Relaxed structures from a DFT study of one Bi atom on free-standing monolayer 1H-MoS2 with Nb in place of one Mo

They can include metastable forms and reference structures, such as a clean host or a free molecule. Learned potentials proposed many of the starting structures, and made any amorphous part.

A slab (BiMo26NbS54), relaxed in r2SCAN+rVV10:
82
Lattice="14.2758 8.2421 0 -14.2758 8.2421 0 0 0 17" pbc="T T F"
S 3.154 1.843 5.714
S -0.031 1.885 5.688
S -4.782 4.583 5.712
S -1.616 4.597 5.711
S 1.564 4.593 5.713
S 4.734 4.582 5.714
S 7.903 4.579 5.712
S -9.52 7.327 5.708
S -6.361 7.329 5.712
S -3.196 7.336 5.711
S -0.024 7.334 5.712
S 3.147 7.331 5.711
S 6.316 7.325 5.711
S 9.477 7.327 5.711
S 12.619 7.309 5.688
S -7.952 10.076 5.715
S -4.785 10.077 5.712
S -1.611 10.077 5.714
S 1.564 10.075 5.715
S 4.739 10.07 5.712
S 7.906 10.075 5.713
S 11.075 10.079 5.717
S -3.206 12.817 5.713
S -0.029 12.815 5.715
S 3.161 12.806 5.708
S 6.326 12.821 5.714
S 1.595 15.552 5.715
Mo -1.621 2.774 7.27
Mo 1.57 2.767 7.27
Mo 4.738 2.754 7.272
Mo -6.365 5.498 7.27
Mo -3.199 5.508 7.269
Mo -0.026 5.506 7.27
Mo 3.149 5.504 7.27
Mo 6.318 5.496 7.27
Mo 9.484 5.495 7.27
Mo -7.941 8.242 7.272
Mo -4.78 8.248 7.27
Mo -1.61 8.248 7.27
Mo 1.563 8.245 7.271
Mo 4.734 8.241 7.27
Mo 7.896 8.242 7.269
Mo 11.054 8.242 7.271
Mo -11.082 8.256 7.267
Nb 14.216 8.265 7.261
Mo -6.368 10.992 7.271
Mo -3.202 10.988 7.27
Mo -0.025 10.987 7.273
Mo 3.158 10.981 7.272
Mo 6.322 10.989 7.27
Mo 9.49 10.994 7.27
Mo -1.621 13.725 7.27
Mo 1.575 13.694 7.267
Mo 4.741 13.736 7.269
S 3.153 1.845 8.825
S -0.031 1.885 8.846
S -4.781 4.583 8.826
S -1.617 4.599 8.828
S 1.564 4.595 8.827
S 4.735 4.586 8.827
S 7.903 4.58 8.828
S -9.518 7.326 8.829
S -6.357 7.327 8.828
S -3.196 7.335 8.828
S -0.025 7.333 8.827
S 3.148 7.33 8.828
S 6.316 7.325 8.828
S 9.475 7.326 8.828
S 12.618 7.31 8.846
S -7.949 10.078 8.828
S -4.784 10.076 8.828
S -1.614 10.074 8.827
S 1.564 10.071 8.828
S 4.742 10.067 8.828
S 7.906 10.075 8.826
S 11.074 10.08 8.823
S -3.207 12.816 8.827
S -0.031 12.814 8.825
S 3.163 12.805 8.829
S 6.327 12.82 8.826
S 1.594 15.553 8.782
Bi 1.893 15.38 11.312

A slab (BiMo26NbS54), relaxed in r2SCAN+rVV10:
82
Lattice="14.2758 8.2421 0 -14.2758 8.2421 0 0 0 17" pbc="T T F"
S 0 1.856 5.714
S -4.76 4.568 5.714
S -1.596 4.585 5.707
S 1.595 4.585 5.707
S 4.759 4.568 5.714
S -9.506 7.308 5.712
S -6.344 7.311 5.711
S -3.176 7.32 5.711
S 0 7.318 5.713
S 3.176 7.32 5.711
S 6.343 7.311 5.711
S 9.506 7.308 5.712
S -11.094 10.061 5.714
S -7.931 10.059 5.713
S -4.765 10.058 5.71
S -1.589 10.06 5.711
S 1.588 10.06 5.711
S 4.764 10.058 5.71
S 7.93 10.059 5.713
S 11.093 10.061 5.714
S -6.349 12.805 5.711
S -3.183 12.794 5.71
S -0.001 12.803 5.716
S 3.183 12.794 5.71
S 6.348 12.805 5.711
S -1.628 15.524 5.686
S 1.627 15.524 5.686
Mo -1.62 2.767 7.266
Mo 1.619 2.767 7.266
Mo -6.345 5.482 7.27
Mo -3.178 5.495 7.271
Mo 0 5.488 7.268
Mo 3.177 5.495 7.271
Mo 6.344 5.482 7.27
Mo -11.085 8.227 7.269
Mo -7.925 8.226 7.269
Mo -4.763 8.23 7.269
Mo -1.589 8.232 7.269
Mo 1.588 8.232 7.269
Mo 4.762 8.23 7.269
Mo 7.924 8.226 7.269
Mo 11.084 8.227 7.269
Mo -9.513 10.977 7.272
Mo -6.347 10.974 7.269
Mo -3.181 10.968 7.268
Mo 0 10.972 7.268
Mo 3.18 10.968 7.268
Mo 6.347 10.975 7.269
Mo 9.512 10.977 7.272
Mo -4.766 13.717 7.269
Mo -1.601 13.702 7.269
Mo 1.601 13.702 7.269
Mo 4.765 13.717 7.269
Nb 0 16.429 7.259
S 0 1.853 8.78
S -4.763 4.57 8.827
S -1.596 4.587 8.828
S 1.595 4.587 8.828
S 4.762 4.57 8.827
S -9.506 7.308 8.826
S -6.344 7.312 8.827
S -3.177 7.324 8.827
S 0 7.319 8.825
S 3.176 7.324 8.827
S 6.343 7.312 8.827
S 9.505 7.308 8.826
S -11.092 10.059 8.824
S -7.928 10.058 8.826
S -4.764 10.058 8.827
S -1.589 10.06 8.825
S 1.588 10.06 8.825
S 4.764 10.058 8.827
S 7.927 10.058 8.826
S 11.091 10.059 8.824
S -6.348 12.805 8.827
S -3.184 12.793 8.827
S 0 12.801 8.821
S 3.183 12.793 8.827
S 6.347 12.805 8.827
S -1.626 15.524 8.844
S 1.626 15.524 8.844
Bi 0 2.173 11.314

A slab (BiMo26NbS54), relaxed in r2SCAN+rVV10:
82
Lattice="14.2758 8.2421 0 -14.2758 8.2421 0 0 0 17" pbc="T T F"
S -3.157 1.831 5.714
S 0.027 1.873 5.686
S -7.905 4.567 5.712
S -4.737 4.571 5.713
S -1.567 4.582 5.713
S 1.613 4.586 5.71
S 4.779 4.572 5.712
S -12.621 7.297 5.686
S -9.479 7.315 5.71
S -6.318 7.313 5.711
S -3.15 7.319 5.711
S 0.021 7.322 5.712
S 3.192 7.324 5.711
S 6.358 7.317 5.712
S 9.517 7.315 5.708
S -11.078 10.067 5.716
S -7.908 10.063 5.712
S -4.742 10.058 5.712
S -1.567 10.063 5.715
S 1.608 10.065 5.714
S 4.782 10.064 5.711
S 7.949 10.064 5.715
S -6.328 12.809 5.713
S -3.164 12.794 5.708
S 0.026 12.803 5.714
S 3.203 12.804 5.712
S -1.598 15.54 5.714
Mo -4.741 2.742 7.272
Mo -1.573 2.755 7.269
Mo 1.618 2.762 7.269
Mo -9.487 5.483 7.269
Mo -6.321 5.484 7.269
Mo -3.152 5.492 7.27
Mo 0.023 5.494 7.269
Mo 3.196 5.496 7.269
Mo 6.362 5.486 7.269
Mo -11.057 8.231 7.269
Mo -7.899 8.23 7.269
Mo -4.737 8.229 7.27
Mo -1.566 8.233 7.271
Mo 1.607 8.236 7.27
Mo 4.777 8.235 7.269
Mo 7.938 8.23 7.272
Mo 11.079 8.244 7.266
Nb -14.219 8.253 7.259
Mo -9.493 10.982 7.269
Mo -6.325 10.977 7.269
Mo -3.161 10.969 7.272
Mo 0.022 10.975 7.272
Mo 3.199 10.976 7.27
Mo 6.366 10.98 7.27
Mo -4.744 13.724 7.269
Mo -1.578 13.683 7.266
Mo 1.618 13.713 7.269
S -3.156 1.833 8.824
S 0.028 1.872 8.844
S -7.906 4.569 8.827
S -4.738 4.574 8.827
S -1.566 4.582 8.826
S 1.614 4.586 8.827
S 4.779 4.571 8.825
S -12.621 7.298 8.844
S -9.478 7.315 8.827
S -6.319 7.313 8.827
S -3.151 7.318 8.828
S 0.022 7.321 8.827
S 3.193 7.323 8.827
S 6.354 7.315 8.828
S 9.515 7.314 8.828
S -11.077 10.068 8.821
S -7.909 10.063 8.825
S -4.745 10.056 8.828
S -1.567 10.059 8.828
S 1.611 10.063 8.827
S 4.781 10.064 8.828
S 7.946 10.066 8.827
S -6.33 12.809 8.825
S -3.166 12.793 8.828
S 0.028 12.803 8.824
S 3.204 12.804 8.826
S -1.596 15.541 8.781
Bi -1.871 15.369 11.314

A slab (BiMo26NbS54), relaxed in r2SCAN+rVV10:
82
Lattice="14.2758 8.2421 0 -14.2758 8.2421 0 0 0 17" pbc="T T F"
S -0.002 1.643 5.666
Nb -0.001 0.754 7.635
S -7.929 4.576 7.6
S -4.722 4.554 7.634
S 4.719 4.554 7.634
S 7.927 4.576 7.6
S -6.349 7.31 7.588
S -3.153 7.308 7.615
S 3.151 7.308 7.615
S 6.346 7.31 7.588
S -7.99 10.076 7.616
S -4.777 10.063 7.589
S -1.577 10.065 7.636
S 1.575 10.065 7.636
S 4.775 10.063 7.589
S 7.988 10.076 7.616
S -1.524 4.515 7.744
S 1.521 4.515 7.744
S -9.55 7.343 7.661
S -0.001 7.285 7.667
S 9.548 7.343 7.661
S -3.158 12.808 7.662
S -0.001 12.834 7.737
S 3.156 12.808 7.662
S -1.673 15.501 7.664
S 1.671 15.501 7.664
S -2.998 1.849 7.783
S 2.996 1.849 7.783
Mo -4.768 8.232 9.145
Mo 4.765 8.232 9.145
Mo -6.368 10.979 9.149
Mo 6.366 10.978 9.149
Mo -4.729 2.744 9.22
Mo 4.726 2.744 9.22
Mo -6.335 5.484 9.155
Mo -3.172 5.513 9.209
Mo 3.169 5.513 9.209
Mo 6.333 5.484 9.155
Mo -7.914 8.235 9.161
Mo -1.593 8.24 9.19
Mo 1.591 8.24 9.19
Mo 7.912 8.235 9.161
Mo -3.205 10.952 9.172
Mo -0.001 10.966 9.222
Mo 3.203 10.952 9.172
Mo -4.78 13.719 9.185
Mo 4.777 13.719 9.185
Mo -0.001 5.507 9.294
Mo -11.073 8.233 9.303
Mo 11.07 8.233 9.303
Mo -1.618 13.645 9.313
Mo 1.616 13.645 9.313
Mo -1.538 2.861 9.446
Mo 1.536 2.861 9.446
Bi -0.001 0.104 10.393
S -4.775 4.59 10.742
S 4.773 4.59 10.742
S -6.332 7.313 10.708
S 6.33 7.313 10.708
S -3.203 7.359 10.736
S 3.201 7.359 10.736
S -4.8 10.045 10.709
S 4.798 10.045 10.709
S -7.924 10.064 10.725
S -1.616 10.054 10.748
S 1.614 10.054 10.748
S 7.921 10.064 10.725
S -6.375 12.799 10.716
S 6.373 12.799 10.716
S -9.416 7.305 10.754
S 9.413 7.305 10.754
S -0.001 7.386 10.779
S -3.265 12.713 10.772
S -0.001 12.742 10.828
S 3.263 12.713 10.772
S -3.203 1.852 10.856
S 3.201 1.852 10.856
S -1.657 4.728 10.885
S 1.654 4.728 10.885
S -2.014 15.277 11.116
S 2.011 15.277 11.116
S -0.001 2.401 11.334

A slab (BiMo26NbS54), relaxed in r2SCAN+rVV10:
82
Lattice="14.2758 8.2421 0 -14.2758 8.2421 0 0 0 17" pbc="T T F"
S -0.001 15.634 5.261
Nb -0.001 15.263 7.387
Bi -0.001 1.643 7.999
S -12.157 7.28 8.255
S 12.155 7.281 8.257
S -1.639 4.659 8.462
S 1.637 4.659 8.462
S -0.001 7.383 8.529
S -1.59 10.137 8.537
S 1.587 10.137 8.537
S -10.91 10.165 8.453
S 10.908 10.165 8.453
S -3.295 12.817 8.526
S 3.293 12.817 8.525
S -0.001 12.977 8.475
S -7.881 4.621 8.596
S 7.879 4.621 8.596
S -4.785 4.662 8.579
S 4.782 4.662 8.579
S -9.304 7.369 8.553
S -6.283 7.381 8.604
S -3.171 7.403 8.559
S 3.169 7.403 8.559
S 6.281 7.381 8.604
S 9.302 7.369 8.554
S -7.856 10.128 8.601
S -4.764 10.113 8.595
S 4.762 10.113 8.595
S 7.853 10.128 8.602
Mo -1.773 2.793 9.947
Mo 1.771 2.793 9.947
Mo -0.001 5.497 10.028
Mo -10.92 8.35 10.024
Mo 10.917 8.35 10.024
Mo -1.746 13.825 10.028
Mo 1.744 13.825 10.027
Mo -4.817 2.816 10.124
Mo 4.815 2.816 10.124
Mo -9.457 5.544 10.123
Mo 9.454 5.544 10.123
Mo -3.161 5.568 10.099
Mo 3.158 5.567 10.099
Mo -1.573 8.304 10.096
Mo 1.571 8.304 10.096
Mo -3.171 11.035 10.116
Mo 3.169 11.035 10.116
Mo -0.001 11.09 10.058
Mo -6.322 5.561 10.165
Mo 6.32 5.561 10.165
Mo -7.839 8.298 10.168
Mo -4.719 8.295 10.161
Mo 4.717 8.295 10.161
Mo 7.837 8.298 10.168
Mo -6.325 11.049 10.169
Mo 6.322 11.049 10.169
S -0.002 1.381 10.59
S -12.652 7.419 11.362
S 12.649 7.419 11.364
S -0.001 13.013 11.541
S -3.192 1.871 11.621
S 3.189 1.871 11.621
S -1.563 4.546 11.581
S 1.561 4.545 11.581
S -0.001 7.322 11.619
S -1.54 10.159 11.644
S 1.538 10.159 11.644
S -3.194 12.882 11.65
S 3.192 12.882 11.65
S -7.917 4.644 11.72
S -4.722 4.644 11.689
S 4.72 4.643 11.688
S 7.914 4.643 11.72
S -9.469 7.391 11.679
S -6.284 7.38 11.739
S -3.112 7.375 11.687
S 3.11 7.375 11.687
S 6.282 7.38 11.739
S 9.466 7.391 11.679
S -7.905 10.139 11.722
S -4.719 10.134 11.713
S 4.717 10.134 11.713
S 7.902 10.139 11.722

A slab (BiMo26NbS54), relaxed in r2SCAN+rVV10:
82
Lattice="14.2758 8.2421 0 -14.2758 8.2421 0 0 0 17" pbc="T T F"
S -0.001 3.547 5.544
Bi -0.013 1.607 6.796
S -3.088 1.807 8.288
S 3.079 1.807 8.288
S -1.569 4.545 8.313
S 1.561 4.544 8.314
S -4.751 4.568 8.268
S 4.743 4.568 8.268
S -9.54 7.315 8.277
S -6.352 7.309 8.264
S -3.17 7.303 8.28
S -0.004 7.284 8.299
S 3.161 7.303 8.28
S 6.343 7.309 8.264
S 9.531 7.315 8.278
S -1.589 10.044 8.283
S 1.58 10.044 8.283
S -7.952 10.054 8.26
S -4.765 10.051 8.267
S 4.756 10.051 8.267
S 7.943 10.054 8.26
S -6.346 12.805 8.264
S -3.173 12.795 8.277
S -0.005 12.792 8.288
S 3.164 12.795 8.277
S 6.338 12.805 8.264
S -1.591 15.554 8.293
S 1.582 15.555 8.292
Mo 4.734 2.732 9.814
Mo -6.35 5.476 9.819
Mo -3.174 5.477 9.844
Mo 3.165 5.477 9.844
Mo 6.341 5.476 9.819
Mo -11.122 8.236 9.847
Mo -7.942 8.224 9.819
Mo -4.768 8.221 9.826
Mo -1.593 8.217 9.844
Mo 1.584 8.217 9.844
Mo 4.759 8.221 9.826
Mo 7.933 8.224 9.819
Mo 11.113 8.236 9.847
Mo -6.358 10.97 9.816
Mo -3.183 10.963 9.832
Mo -0.004 10.962 9.841
Mo 3.174 10.963 9.831
Mo 6.349 10.97 9.816
Mo 9.533 10.974 9.813
Mo -4.76 13.717 9.827
Mo -1.592 13.701 9.845
Mo 1.583 13.701 9.844
Mo 4.751 13.717 9.827
Nb -0.004 0.001 9.903
Mo -1.553 2.742 9.88
Mo 1.544 2.743 9.881
Mo -0.004 5.454 9.869
S -3.167 1.833 11.398
S 3.158 1.833 11.398
S -4.769 4.554 11.378
S -1.609 4.551 11.43
S 1.601 4.551 11.43
S 4.76 4.554 11.378
S -9.518 7.309 11.383
S -6.357 7.306 11.378
S -3.188 7.311 11.395
S -0.004 7.308 11.406
S 3.179 7.311 11.395
S 6.348 7.306 11.378
S 9.509 7.309 11.383
S -7.95 10.061 11.369
S -4.779 10.053 11.38
S -1.597 10.052 11.395
S 1.589 10.052 11.395
S 4.77 10.053 11.38
S 7.941 10.061 11.369
S -6.353 12.799 11.376
S -3.187 12.79 11.391
S -0.004 12.792 11.397
S 3.178 12.79 11.391
S 6.344 12.799 11.376
S -1.607 15.522 11.445
S 1.598 15.522 11.445
S -0.004 1.856 11.456

A slab (BiMo26NbS54), relaxed in r2SCAN+rVV10:
82
Lattice="14.2758 8.2421 0 -14.2758 8.2421 0 0 0 17" pbc="T T F"
S -3.148 1.856 6.039
S 0.057 1.882 6.007
S -1.553 4.609 6.042
S -12.639 7.313 6.045
S -7.916 4.578 6.086
S -4.744 4.584 6.065
S 1.638 4.602 6.056
S 4.8 4.582 6.081
S -9.497 7.325 6.087
S -6.33 7.321 6.071
S -3.15 7.331 6.052
S 0.042 7.336 6.056
S 3.219 7.337 6.076
S 6.381 7.333 6.09
S 9.565 7.33 6.116
S -11.066 10.068 6.081
S -7.909 10.064 6.077
S -4.741 10.063 6.065
S -1.551 10.063 6.059
S 1.63 10.074 6.07
S 4.794 10.076 6.091
S 7.95 10.073 6.085
S -6.324 12.808 6.066
S -3.137 12.792 6.064
S 0.023 12.809 6.087
S 3.191 12.821 6.093
S -1.584 15.52 6.073
Nb 0.004 0.042 7.568
Mo -4.727 2.753 7.622
Mo -1.566 2.776 7.594
Mo 1.628 2.778 7.615
Mo -9.496 5.496 7.646
Mo -6.323 5.495 7.631
Mo -3.144 5.505 7.608
Mo 0.039 5.507 7.608
Mo 3.211 5.507 7.629
Mo 6.385 5.497 7.64
Mo -11.077 8.243 7.643
Mo -7.906 8.237 7.638
Mo -4.736 8.233 7.62
Mo -1.556 8.234 7.611
Mo 1.624 8.245 7.625
Mo 4.794 8.243 7.647
Mo 11.212 8.325 7.609
Mo -9.485 10.989 7.635
Mo -6.323 10.98 7.63
Mo -3.144 10.962 7.618
Mo 0.034 10.968 7.624
Mo 3.203 10.987 7.642
Mo 6.376 10.997 7.649
Mo -4.713 13.67 7.615
Mo 1.59 13.721 7.645
Mo 7.938 8.266 7.658
Mo -1.574 13.686 7.655
S 9.634 7.322 9.061
S 3.194 1.843 9.184
S -3.108 1.876 9.181
S 0.016 1.887 9.172
S -7.903 4.588 9.2
S -4.722 4.587 9.175
S -1.553 4.599 9.158
S 1.619 4.598 9.177
S 4.791 4.581 9.189
S -9.494 7.328 9.2
S -6.314 7.323 9.188
S -3.142 7.323 9.17
S 0.03 7.326 9.171
S 3.199 7.329 9.192
S 6.371 7.323 9.209
S -1.556 10.048 9.175
S -7.905 10.069 9.193
S -4.734 10.055 9.179
S 1.616 10.064 9.19
S 4.787 10.078 9.203
S 7.968 10.094 9.205
S -6.31 12.808 9.188
S -3.161 12.761 9.198
S 0.024 12.784 9.199
S 3.192 12.819 9.199
S 1.576 15.565 9.2
Bi -1.56 15.52 10.021
S 10.147 7.251 10.993

A slab (BiMo26NbS54), relaxed in r2SCAN+rVV10:
82
Lattice="14.2758 8.2421 0 -14.2758 8.2421 0 0 0 17" pbc="T T F"
S 12.666 7.313 5.542
S 3.197 1.846 5.601
S 0.031 1.869 5.552
S -7.911 4.587 5.622
S -4.741 4.572 5.629
S -1.574 4.59 5.615
S 1.607 4.602 5.606
S 4.773 4.595 5.602
S 7.946 4.588 5.592
S -12.642 7.335 5.553
S -9.487 7.333 5.607
S -6.32 7.323 5.618
S -3.152 7.33 5.619
S 0.016 7.34 5.622
S 3.182 7.35 5.618
S 6.352 7.343 5.602
S 9.531 7.357 5.569
S -7.91 10.079 5.603
S -4.741 10.072 5.602
S -1.562 10.081 5.62
S 1.589 10.093 5.629
S 4.771 10.09 5.62
S 7.949 10.091 5.62
S 11.107 10.064 5.6
S -3.139 12.819 5.568
S -0.008 12.83 5.601
S 3.188 12.827 5.616
Mo 9.551 5.515 7.129
Mo 11.126 8.211 7.118
Nb 14.273 8.241 7.095
Mo -1.602 13.772 7.119
Mo -4.736 2.737 7.185
Mo -1.574 2.738 7.151
Mo 1.615 2.766 7.154
Mo 4.782 2.761 7.157
Mo -9.502 5.507 7.171
Mo -6.325 5.496 7.182
Mo -3.155 5.499 7.178
Mo 0.018 5.502 7.171
Mo 3.191 5.513 7.166
Mo 6.364 5.509 7.154
Mo -7.906 8.25 7.166
Mo -4.739 8.249 7.171
Mo 7.946 8.249 7.155
Mo -11.073 8.259 7.154
Mo -1.571 8.251 7.178
Mo 1.597 8.26 7.182
Mo 4.774 8.256 7.171
Mo -6.323 11 7.154
Mo -3.159 11 7.154
Mo 0.002 11.015 7.185
Mo 3.184 11.004 7.179
Mo 6.36 10.999 7.179
Mo 1.584 13.753 7.151
S 0.01 1.839 8.705
S 3.196 1.846 8.71
S -7.919 4.589 8.734
S -4.735 4.575 8.738
S -1.568 4.57 8.72
S 1.61 4.588 8.72
S 4.784 4.592 8.714
S 7.966 4.6 8.699
S -12.679 7.333 8.706
S -9.497 7.343 8.721
S -6.325 7.336 8.73
S -3.157 7.333 8.733
S 0.014 7.332 8.734
S 3.19 7.339 8.73
S 6.367 7.331 8.718
S 9.556 7.325 8.684
S 11.168 10.01 8.71
S -7.907 10.09 8.714
S -4.744 10.091 8.718
S -1.583 10.089 8.729
S 1.594 10.097 8.738
S 4.771 10.084 8.733
S 7.945 10.069 8.729
S 3.173 12.842 8.721
S -3.155 12.856 8.685
S -0.024 12.909 8.71
Bi 12.885 7.439 10.2
S -3.066 14.711 11.458

A slab (BiMo26NbS54), relaxed in r2SCAN+rVV10:
82
Lattice="14.2758 8.2421 0 -14.2758 8.2421 0 0 0 17" pbc="T T F"
S -4.828 4.571 5.278
S -1.667 4.591 5.321
S 6.334 7.25 5.312
S -6.417 7.332 5.287
S -0.063 7.309 5.28
S 3.141 7.261 5.287
S -3.249 7.354 5.26
S 1.544 10.018 5.278
S 4.743 9.994 5.26
S 7.895 10.01 5.311
S -4.831 10.104 5.312
S -1.66 10.075 5.311
S 3.142 12.746 5.321
S 6.297 12.776 5.28
S 4.708 4.496 5.356
S 1.524 4.567 5.35
S 7.935 4.582 5.379
S -9.559 7.279 5.35
S 9.559 7.324 5.417
S -8.029 10.073 5.356
S 11.062 10.071 5.377
S -0.024 12.788 5.378
S -3.154 12.86 5.417
S 3.006 1.736 5.46
S -0.099 1.821 5.637
S 1.528 15.489 5.637
S 13.084 7.554 6.417
Mo -6.406 5.484 6.831
Mo -3.267 5.549 6.831
Mo -1.655 8.232 6.834
Mo 1.546 8.195 6.831
Mo 4.734 8.181 6.839
Mo -4.824 8.252 6.839
Mo 3.171 10.881 6.831
Mo 6.301 10.936 6.834
Mo 4.672 2.698 6.942
Mo -0.073 5.524 6.877
Mo 3.135 5.471 6.885
Mo 6.299 5.452 6.903
Mo -7.971 8.222 6.884
Mo 7.875 8.195 6.899
Mo -0.03 10.907 6.875
Mo -6.405 10.972 6.903
Mo -3.241 10.966 6.899
Mo 9.431 11.006 6.875
Mo 4.747 13.659 6.877
Mo 1.431 2.842 6.973
Mo -1.772 2.855 6.976
Mo 9.516 5.495 6.969
Mo -11.099 8.061 6.973
Mo 1.586 13.523 6.977
Mo 10.974 8.381 7.051
Mo -1.531 13.556 7.051
S -4.843 4.618 8.398
S -1.73 4.745 8.446
S -6.375 7.304 8.405
S 3.137 7.312 8.405
S 6.281 7.287 8.44
S -3.251 7.355 8.395
S -0.061 7.351 8.404
S -4.825 10.039 8.44
S -1.645 10.013 8.42
S 1.577 9.982 8.398
S 4.744 9.992 8.395
S 7.848 10.054 8.42
S 3.243 12.614 8.446
S 6.335 12.757 8.404
S 3.038 1.754 8.526
S -3.348 1.953 8.546
S 4.703 4.551 8.463
S 7.883 4.552 8.47
S 1.529 4.687 8.475
S -9.452 7.224 8.475
S 9.423 7.331 8.536
S -7.984 10.041 8.463
S 0.018 12.609 8.546
S -3.215 12.738 8.536
S -0.227 2.32 8.747
S 1.895 15.129 8.747
Bi 12.851 7.419 9.006
Nb 1.058 0.611 9.611
S 0.751 0.434 11.74

A slab (BiMo26NbS54), relaxed in r2SCAN+rVV10:
82
Lattice="14.2758 8.2421 0 -14.2758 8.2421 0 0 0 17" pbc="T T F"
S 12.657 7.899 6.641
S -5.018 9.924 6.847
S 3.142 1.866 6.937
S -3.207 2.029 6.927
S 0.031 2.089 6.9
S 4.765 4.578 6.929
S 7.878 4.551 6.933
S -4.782 4.654 6.928
S -1.593 4.7 6.928
S 1.614 4.679 6.926
S -12.658 7.339 6.939
S -9.545 7.32 6.936
S -6.43 7.285 6.923
S 3.263 7.3 6.923
S 6.389 7.324 6.938
S -3.194 7.365 6.935
S 0.016 7.37 6.937
S 1.833 9.931 6.851
S -8.035 10.051 6.926
S 4.858 10.055 6.926
S 7.961 10.099 6.932
S -3.372 12.608 6.923
S 0.184 12.596 6.917
S 3.217 12.796 6.935
S 6.337 12.813 6.929
S 9.532 7.343 6.963
S -1.597 10.127 6.986
Nb 0.085 0.289 8.498
Mo 4.715 2.756 8.495
Mo -4.782 2.856 8.496
Mo -1.6 2.916 8.496
Mo 1.614 2.889 8.495
Mo -6.387 5.498 8.495
Mo 3.218 5.516 8.494
Mo 6.337 5.484 8.496
Mo 9.42 5.484 8.498
Mo -3.193 5.568 8.494
Mo 0.015 5.572 8.494
Mo -7.986 8.226 8.495
Mo -4.866 8.18 8.495
Mo -1.592 8.244 8.495
Mo 1.692 8.188 8.495
Mo 4.823 8.234 8.495
Mo -11.102 8.269 8.497
Mo 7.957 8.266 8.497
Mo 11.04 8.491 8.498
Mo -3.606 10.725 8.496
Mo 0.408 10.726 8.497
Mo -6.47 10.932 8.496
Mo 3.29 10.936 8.496
Mo 6.388 10.992 8.495
Mo -1.607 12.092 8.498
Mo 1.675 13.731 8.499
Mo 4.766 13.724 8.496
Bi -1.47 14.573 8.503
S 9.53 7.344 10.033
S -1.595 10.124 10.006
S 3.142 1.867 10.055
S -3.207 2.032 10.067
S 0.032 2.093 10.093
S 4.764 4.578 10.061
S 7.876 4.551 10.06
S -4.782 4.656 10.061
S -1.593 4.702 10.062
S 1.614 4.68 10.063
S -12.656 7.34 10.058
S -9.544 7.32 10.057
S -6.429 7.284 10.066
S 3.263 7.299 10.066
S 6.388 7.323 10.053
S -3.195 7.365 10.054
S 0.016 7.37 10.052
S -5.018 9.922 10.144
S 1.834 9.928 10.14
S -8.036 10.051 10.065
S 4.859 10.054 10.065
S 7.96 10.1 10.059
S -3.373 12.606 10.073
S 0.184 12.594 10.081
S 3.219 12.794 10.06
S 6.338 12.813 10.061
S 12.657 7.904 10.359

A slab (BiMo26NbS54), relaxed in r2SCAN+rVV10:
82
Lattice="14.2758 8.2421 0 -14.2758 8.2421 0 0 0 17" pbc="T T F"
S -0.002 15.051 5.023
Nb -0.001 14.772 7.16
S -12.445 7.385 8.225
S 12.442 7.384 8.225
S -0.001 12.708 8.313
S -7.878 4.638 8.428
S 7.876 4.638 8.429
S -9.439 7.415 8.42
S -6.315 7.383 8.449
S 6.313 7.383 8.449
S 9.437 7.415 8.42
S -4.791 10.109 8.431
S -1.614 10.061 8.435
S 1.612 10.061 8.435
S 4.789 10.109 8.431
S -3.266 12.815 8.362
S 3.264 12.815 8.362
S -4.717 4.651 8.497
S 4.715 4.652 8.497
S -3.158 7.367 8.488
S -0.001 7.352 8.533
S 3.155 7.367 8.488
S -7.966 10.153 8.459
S 7.963 10.153 8.459
S -3.053 1.999 8.573
S 3.052 1.999 8.573
S -1.519 4.633 8.584
S 1.517 4.633 8.584
Mo -1.654 13.728 9.87
Mo 1.651 13.728 9.87
Mo -9.489 5.552 9.952
Mo -6.329 5.564 10.017
Mo 6.327 5.564 10.017
Mo 9.487 5.552 9.952
Mo -11.014 8.33 9.993
Mo -7.896 8.306 9.999
Mo -4.757 8.307 10.017
Mo -1.595 8.307 10.048
Mo 1.592 8.307 10.048
Mo 4.754 8.307 10.017
Mo 7.894 8.306 9.999
Mo 11.012 8.33 9.993
Mo -3.201 11.034 9.964
Mo -0.001 10.998 9.952
Mo 3.198 11.034 9.964
Mo -6.359 11.054 9.993
Mo 6.357 11.053 9.993
Mo -4.752 2.827 10.055
Mo 4.751 2.827 10.055
Mo -3.167 5.588 10.084
Mo 3.165 5.588 10.084
Bi -0.001 0.441 10.161
Mo -0.001 5.59 10.162
Mo -1.568 2.96 10.253
Mo 1.567 2.961 10.253
S -0.001 12.916 11.4
S -7.938 4.646 11.542
S 7.936 4.646 11.543
S -12.514 7.247 11.541
S 12.512 7.247 11.541
S -9.476 7.375 11.54
S 9.473 7.375 11.54
S -4.767 10.153 11.549
S -1.59 10.176 11.55
S 1.587 10.176 11.55
S 4.765 10.153 11.549
S -3.185 12.873 11.485
S 3.183 12.873 11.485
S -3.212 1.875 11.637
S 3.21 1.875 11.637
S -4.78 4.652 11.606
S 4.778 4.652 11.606
S -6.337 7.393 11.574
S -3.193 7.435 11.613
S 3.191 7.435 11.613
S 6.335 7.393 11.574
S -0.001 7.467 11.649
S -7.913 10.136 11.57
S 7.911 10.136 11.57
S -1.642 4.76 11.749
S 1.64 4.76 11.749
S -0.001 2.203 11.977
